Relaxed surfaces of Mg2As2O7 (P21/c)

Miller indices refer to the conventional cell with roughly a = 7.2 Å, b = 8.5 Å, c = 9.6 Å, beta = 114.6°. A slab's termination, or an adsorbate's site, needn't be the most stable one. Unless it was free, the lattice is the bulk crystal's, which may come from another functional.

A (110) slab (16 As, 16 Mg and 56 O atoms), relaxed in r2SCAN with the first 32 atoms held:
88
Lattice="9.5767 0 0 -2.9836 10.727 0 0 0 24.093" pbc="T T F"
As 7.798 4.168 10.425
As -0.747 9.69 10.515
As 3.01 3.959 10.585
Mg 9.127 0.938 10.787
As 4.041 9.368 10.761
O 8.487 2.78 10.977
Mg 0.689 6.405 11.026
Mg 4.725 1.168 11.192
O 0.037 8.422 11.283
Mg 5.864 6.736 11.355
O -2.055 10.255 11.401
O 4.123 3.107 11.496
O 1.911 4.792 11.539
O 6.699 4.871 11.478
O 2.734 10.075 11.538
O 5.098 8.542 11.756
O 2.12 7.308 12.337
O 3.503 0.252 12.615
O 8.292 0.332 12.554
O 6.08 2.016 12.597
O 4.485 5.775 12.555
O -0.303 5.595 12.692
Mg 1.355 9.114 12.738
O 7.182 7.428 12.81
Mg 5.478 3.955 12.901
O 1.715 2.343 13.115
Mg 6.529 9.446 13.067
Mg 1.075 4.186 13.306
As 3.178 6.482 13.332
As 7.193 1.164 13.508
As -1.61 6.161 13.578
As 2.404 0.955 13.668
O 5.234 3.778 7.162
O 7.155 1.602 7.262
O 2.539 1.569 7.42
O -1.526 6.874 7.378
O 3.486 6.977 7.366
O 6.144 9.048 7.436
O 0.737 3.798 7.691
Mg 8.374 0.127 7.911
O 1.966 9.349 7.854
As 6.106 2.65 8.021
Mg 4.762 5.574 8.041
Mg -0.1 5.606 8.083
Mg 3.947 0.346 8.162
As 7.075 7.921 8.232
As 1.365 2.373 8.28
As 2.465 7.837 8.353
O 0.19 1.252 8.792
O 7.017 3.891 8.913
O 1.213 6.862 8.951
O -1.335 8.994 9.042
O 5.178 1.694 9.078
O 6.116 6.948 9.267
O 3.727 4.983 9.524
O 3.441 8.06 9.816
O 4.809 10.499 9.79
O 2.037 2.707 9.88
O 3.289 0.13 9.98
O -0.688 5.36 9.952
O 6.914 4.994 14.113
O -1.67 10.491 14.141
O 8.165 2.416 14.213
O 2.41 5.351 14.303
O 3.778 7.791 14.277
O 6.476 0.14 14.569
O 1.103 8.902 14.826
O 5.025 3.43 15.015
O -1.023 6.856 15.051
O 6.006 8.989 15.142
O 3.185 1.232 15.18
O 0.436 3.871 15.301
As 4.754 8.014 15.74
As -0.739 2.75 15.813
Mg 6.255 4.777 15.931
As 0.144 7.93 15.861
Mg -2.258 10.244 16.01
As 4.097 2.473 16.072
Mg 2.457 10.276 16.052
Mg 1.828 4.996 16.182
O 5.253 6.501 16.239
O -0.112 1.325 16.402
O 7.663 3.554 16.673
O 1.075 6.802 16.657
O 3.733 8.873 16.727
O -0.832 8.977 16.715
O 3.048 3.522 16.831
O 4.969 1.346 16.931

A (001) slab (16 As, 16 Mg and 56 O atoms), relaxed in r2SCAN with the first 60 atoms held:
88
Lattice="7.17 0 0 0 8.5184 0 0 0 34.564" pbc="T T F"
Mg 3.287 4.783 11.408
O 1.681 3.592 11.514
O 1.975 0.859 11.949
O 5.088 0.767 11.994
Mg 3.547 7.931 11.951
O 6.897 5.655 12.083
O 2.378 6.276 12.507
As 1.502 2.332 12.595
O 0.007 2.243 13.348
As 0.882 6.186 13.261
O 2.657 2.863 13.773
Mg 6.007 0.587 13.905
O 0.409 7.659 13.907
O 4.466 7.751 13.862
O 0.704 4.926 14.342
Mg 6.267 3.735 14.448
O 4.845 5.082 14.501
O 4.978 2.18 14.777
As 4.19 6.52 14.959
As 3.372 2.261 15.251
O 2.584 6.439 15.433
O 2.717 0.823 15.709
Mg 1.295 7.994 15.762
O 6.858 0.667 15.868
O 7.153 3.4 16.303
O 3.096 3.492 16.348
Mg 1.555 4.846 16.305
O 4.905 7.122 16.437
As 6.68 1.927 16.949
O 0.385 6.502 16.861
As 6.06 6.591 17.615
O 5.184 2.017 17.703
O 0.665 1.396 18.127
O 2.474 5.027 18.216
Mg 4.015 3.672 18.259
O 5.587 5.118 18.261
O 5.881 7.852 18.696
Mg 4.275 0.524 18.802
O 2.852 7.695 18.855
O 2.986 2.079 19.131
As 2.197 6.257 19.313
As 1.38 1.998 19.605
O 0.591 6.338 19.787
O 0.725 3.436 20.063
Mg 6.472 4.783 20.116
O 4.866 3.592 20.222
O 1.103 0.767 20.702
O 5.16 0.859 20.657
Mg 6.732 7.931 20.659
O 2.912 5.655 20.791
O 5.563 6.276 21.216
As 4.687 2.332 21.303
As 4.067 6.186 21.969
O 3.192 2.243 22.057
O 5.842 2.863 22.481
Mg 2.022 0.587 22.613
O 3.594 7.659 22.615
O 0.481 7.751 22.57
O 3.889 4.926 23.05
Mg 2.282 3.735 23.156
O 3.947 2.833 7.22
As 3.177 2.861 8.623
O 1.643 2.09 8.822
O 2.8 4.338 9.404
O 6.53 5.075 9.509
Mg 0.744 3.727 9.698
O 4.038 1.779 9.813
Mg 0.833 0.775 10.032
O 7.051 7.676 10.238
O 6.72 2.213 10.375
As 6.211 6.291 10.574
O 4.564 6.48 10.939
As 5.18 2.153 11.049
O 4.783 3.566 11.814
O 0.787 4.952 22.75
As 0.39 6.365 23.515
O 1.005 2.038 23.625
As 6.529 2.228 23.99
O 6.019 6.306 24.189
O 5.689 0.842 24.327
Mg 4.737 7.744 24.532
O 1.532 6.74 24.751
Mg 4.825 4.791 24.866
O 6.209 3.443 25.055
O 2.77 4.18 25.16
O 3.927 6.429 25.742
As 2.393 5.657 25.941
O 1.622 5.685 27.344

A (12-2) slab (32 As, 32 Mg and 112 O atoms), relaxed in r2SCAN:
176
Lattice="12.817 0 0 2.6969 13.2583 0 0 0 27.7539" pbc="T T F"
O 7.857 0.118 7.09
O 1.998 3.497 7.095
O 8.542 6.274 7.523
O 2.759 8.96 7.715
O 1.502 1.293 8.547
O 4.774 11.958 8.519
O 9.281 2.192 8.574
As 2.253 2.892 8.562
O 10.49 8.776 8.626
O 9.692 11.343 8.609
As 10.668 12.797 8.585
O 3.461 5.523 8.707
As 9.323 6.134 8.928
O 11.043 6.054 9.041
O 14.927 12.908 8.963
Mg 10.667 0.91 9.133
O 3.889 2.684 9.106
O 6.624 3.195 9.055
As 3.547 9.208 9.102
O 13.689 6.567 9.21
O 5.251 9.213 9.184
O 7.816 9.65 9.15
Mg 6.277 10.947 9.23
O 12.257 12.475 9.2
Mg 5.015 4.457 9.266
Mg 12.04 7.819 9.29
As 3.783 13.053 9.266
As 9.489 9.831 9.423
Mg 5.49 1.514 9.524
As 8.262 3.068 9.535
Mg 12.604 4.888 9.475
As 2.477 6.358 9.729
Mg 6.808 7.958 9.675
Mg 13.815 11.216 9.722
O 7.156 0.453 9.796
O 1.31 3.642 9.788
O 8.949 4.626 9.765
O 2.862 10.46 10.026
O 8.679 7.188 10.104
O 5.853 6.164 10.185
O 3.199 7.852 10.22
O 12.899 9.403 10.313
O 7.007 12.345 10.477
O 11.213 1.957 10.679
O 4.002 13.051 10.946
O 9.821 9.933 11.048
O 8.293 2.638 11.166
O 2.448 5.683 11.279
O 5.491 1.637 11.52
O 5.014 4.206 11.463
O 12.499 4.863 11.475
O 11.812 7.455 11.581
O 6.86 8.183 11.713
O 14.099 11.655 11.696
Mg 7.472 0.898 11.827
As 5.836 5.743 11.823
Mg 3.328 11.289 11.774
Mg 1.537 3.961 11.859
As 12.866 8.866 11.92
O 4.827 10.054 12.005
Mg 8.583 7.12 12.09
As 7.425 12.286 12.09
O 2.97 2.552 12.154
O 9.934 5.677 12.218
O 11.591 12.66 12.244
As 11.634 2.137 12.26
As 4.606 2.75 12.401
O 7.358 5.432 12.432
As 11.567 5.898 12.406
O 9.04 12.542 12.42
O 13.28 2.298 12.471
O 14.29 8.32 12.52
Mg 10.332 11.015 12.579
Mg 1.86 0.827 12.667
Mg 8.799 3.882 12.732
As 6.179 9.394 12.667
O 7.416 10.621 12.656
Mg 2.798 6.869 12.825
As 13.145 12.454 12.815
O 4.842 6.532 12.913
O 11.982 9.822 12.964
O 10.76 3.299 13.096
O 6.39 13.162 13.09
O 11.174 0.724 13.192
O 3.518 12.418 13.41
O 7.949 2.061 13.504
O 2.02 5.058 13.738
O 8.977 8.036 13.783
O 5.043 2.919 13.971
O 11.999 5.897 14.016
O 6.071 8.894 14.25
O 13.199 11.795 14.343
O 2.846 10.231 14.562
O 3.26 7.656 14.658
O 10.327 11.052 14.663
O 2.038 1.133 14.79
O 9.177 4.423 14.841
Mg 11.222 4.086 14.929
As 3.572 11.759 14.939
Mg 5.221 7.073 15.022
O 6.603 0.334 15.098
As 7.841 1.561 15.087
Mg 12.16 10.128 15.087
O 12.547 2.635 15.234
Mg 6.385 13.199 15.174
As 2.453 5.057 15.348
O 6.662 5.523 15.322
O 13.557 8.657 15.283
O 7.676 11.671 15.334
As 9.414 8.205 15.353
O 4.086 5.278 15.536
As 2.386 8.818 15.494
O 5.126 11.553 15.51
O 11.05 8.403 15.6
O 9.192 0.901 15.749
Mg 5.437 3.835 15.664
As 9.292 11.928 15.664
As 1.154 2.089 15.834
As 8.184 5.212 15.931
Mg 12.483 6.994 15.895
Mg 6.548 10.057 15.927
O 7.16 2.772 16.041
Mg 13.389 12.924 15.98
O 2.618 12.558 16.058
O 2.208 3.5 16.173
O 8.528 9.318 16.234
O 1.52 6.092 16.279
O 9.006 6.749 16.291
O 11.572 5.272 16.475
O 5.727 8.317 16.588
O 4.199 1.022 16.706
O 12.715 11.163 16.807
O 2.807 8.998 17.075
O 9.71 11.869 17.277
O 1.121 1.553 17.441
O 10.821 3.103 17.534
O 5.34 3.767 17.65
O 8.167 4.791 17.568
O 11.158 0.495 17.728
As 11.543 4.597 18.025
O 5.071 6.329 17.989
O 12.71 7.313 17.966
O 6.863 10.502 17.958
Mg 2.901 12.997 18.032
Mg 7.212 2.997 18.079
As 5.758 7.887 18.219
Mg 8.53 9.441 18.23
As 4.531 1.124 18.331
Mg 1.416 6.067 18.279
Mg 7.743 0.008 18.524
Mg 1.98 3.136 18.464
O 13.148 4.388 18.544
Mg 9.005 6.498 18.488
As 12.934 11.16 18.488
O 6.204 1.305 18.603
O 8.768 1.742 18.569
O 10.131 8.271 18.648
Mg 3.353 10.045 18.621
O 4.459 11.739 18.554
As 10.473 1.747 18.652
O 2.977 4.901 18.713
O 7.395 7.76 18.699
As 4.697 4.821 18.826
O 14.607 11.305 18.791
O 10.559 5.432 19.047
O 3.53 2.179 19.128
O 7.025 12.87 19.145
As 11.767 8.063 19.192
O 4.739 8.763 19.18
O 12.518 9.662 19.207
As 6.048 11.416 19.168
O 11.943 12.256 19.235
O 11.261 1.995 20.039
O 5.478 4.681 20.231
O 12.022 7.458 20.658
O 6.163 10.837 20.664

A (102) slab (32 As, 32 Mg and 112 O atoms), relaxed in r2SCAN with the first 76 atoms held:
176
Lattice="8.5184 0 0 0 20.2889 0 0 0 26.3355" pbc="T T F"
O 0.859 3.402 11.081
O 3.4 13.547 11.081
Mg 4.783 1.985 11.155
Mg 7.994 12.129 11.155
O 6.338 0.679 11.411
O 6.439 10.824 11.411
As 2.332 4.107 11.462
O 2.243 5.781 11.5
Mg 0.587 7.076 11.501
O 5.082 8.382 11.54
As 1.927 14.251 11.462
O 2.017 15.925 11.5
Mg 3.672 17.22 11.501
O 7.695 18.526 11.54
As 2.261 10.033 11.585
As 1.998 20.178 11.585
O 3.436 0.677 11.718
As 6.52 9.17 11.673
O 0.823 10.822 11.718
As 6.257 19.314 11.673
Mg 7.931 1.983 11.757
O 6.276 3.278 11.758
As 6.186 4.952 11.796
O 2.18 8.38 11.847
Mg 4.846 12.128 11.757
O 6.502 13.423 11.758
As 6.591 15.097 11.796
O 2.079 18.524 11.847
Mg 3.735 7.074 12.103
Mg 0.524 17.219 12.103
O 7.659 5.657 12.177
O 5.118 15.801 12.177
O 0.767 0.61 12.458
O 3.492 10.754 12.458
O 4.926 5.578 12.696
O 7.852 15.722 12.696
O 2.863 3.569 13.021
O 1.396 13.713 13.021
O 7.122 9.158 13.315
O 5.655 19.303 13.315
O 0.667 7.15 13.639
O 3.592 17.294 13.639
O 7.751 1.973 13.878
O 5.027 12.118 13.878
Mg 7.994 5.653 14.232
O 3.4 7.071 14.158
Mg 4.783 15.798 14.232
O 0.859 17.215 14.158
O 6.439 4.348 14.489
As 1.927 7.775 14.539
O 6.338 14.492 14.489
As 2.332 17.919 14.539
Mg 0.587 0.6 14.578
O 5.082 1.906 14.618
O 2.017 9.449 14.577
Mg 3.672 10.744 14.578
O 7.695 12.05 14.618
O 2.243 19.594 14.577
As 2.261 3.558 14.663
As 1.998 13.702 14.663
As 6.52 2.694 14.75
O 0.823 4.346 14.795
Mg 4.846 5.652 14.835
O 6.502 6.947 14.835
As 6.257 12.838 14.75
O 3.436 14.49 14.795
Mg 7.931 15.796 14.835
O 6.276 17.091 14.835
O 2.18 1.904 14.924
As 6.591 8.621 14.874
O 2.079 12.048 14.924
As 6.186 18.765 14.874
Mg 3.735 0.598 15.181
Mg 0.524 10.743 15.181
O 5.118 9.325 15.254
O 7.659 19.47 15.254
O 7.305 2.104 7.263
O 5.473 12.248 7.263
O 3.4 9.696 7.457
O 0.859 19.841 7.457
O 4.955 4.732 7.833
O 7.822 14.876 7.833
O 0.701 9.734 8.131
O 3.558 19.878 8.131
O 2.119 1.994 8.199
O 6.31 7.182 8.207
O 2.14 12.138 8.199
O 6.468 17.326 8.207
As 2.071 0.287 8.32
Mg 4.728 8.545 8.341
As 2.188 10.431 8.32
Mg 8.049 18.689 8.341
Mg 0.271 3.118 8.467
Mg 3.779 3.273 8.526
O 2.068 4.674 8.476
O 7.726 4.812 8.476
Mg 3.988 13.262 8.467
Mg 0.48 13.418 8.526
O 2.191 14.819 8.476
O 5.051 14.957 8.476
As 6.682 1.385 8.621
As 6.231 5.504 8.555
O 6.225 9.809 8.6
As 6.096 11.529 8.621
As 6.546 15.648 8.555
O 6.552 19.954 8.6
Mg 7.812 8.552 8.792
Mg 4.966 18.696 8.792
As 2.136 6.222 9.025
O 3.516 7.074 9.031
As 2.123 16.366 9.025
O 0.743 17.219 9.031
O 5.152 1.95 9.134
O 7.626 12.094 9.134
O 0.752 7.017 9.403
O 3.507 17.162 9.403
O 7.876 1.87 9.731
O 4.902 12.014 9.731
O 2.824 10.067 9.935
O 1.435 20.212 9.935
O 5.728 5.601 10.26
O 7.05 15.746 10.26
O 3.614 3.565 10.544
O 0.645 13.709 10.544
O 7.741 8.417 10.808
O 5.037 18.561 10.808
O 3.482 4.31 15.527
O 0.778 14.455 15.527
O 7.873 9.163 15.792
O 4.904 19.307 15.792
O 1.468 7.126 16.076
O 2.791 17.271 16.076
O 7.083 2.66 16.4
O 5.694 12.805 16.4
O 0.643 0.713 16.605
O 3.616 10.858 16.605
O 5.012 5.71 16.933
O 7.766 15.855 16.933
O 3.366 0.633 17.201
O 0.893 10.778 17.201
O 7.775 5.653 17.305
As 6.395 6.506 17.311
O 5.003 15.797 17.305
As 6.382 16.65 17.311
Mg 3.553 4.176 17.543
Mg 0.707 14.32 17.543
As 1.836 1.198 17.715
O 1.966 2.918 17.736
As 2.423 11.343 17.715
O 2.293 13.063 17.736
As 1.972 7.224 17.78
Mg 8.038 9.454 17.81
As 2.287 17.368 17.78
Mg 4.74 19.599 17.81
O 3.467 7.915 17.86
O 6.327 8.053 17.86
Mg 4.53 9.61 17.868
O 0.792 18.059 17.86
O 6.45 18.198 17.86
Mg 8.248 19.754 17.868
As 6.448 2.296 18.015
Mg 0.469 4.183 17.994
As 6.33 12.441 18.015
Mg 3.79 14.327 17.994
O 6.4 0.589 18.137
O 2.051 5.546 18.128
O 6.378 10.734 18.137
O 2.209 15.69 18.128
O 4.961 2.993 18.205
O 7.817 13.138 18.205
O 0.696 7.995 18.502
O 3.563 18.14 18.502
O 7.659 3.031 18.879
O 5.118 13.176 18.879
O 1.213 0.479 19.072
O 3.046 10.624 19.072
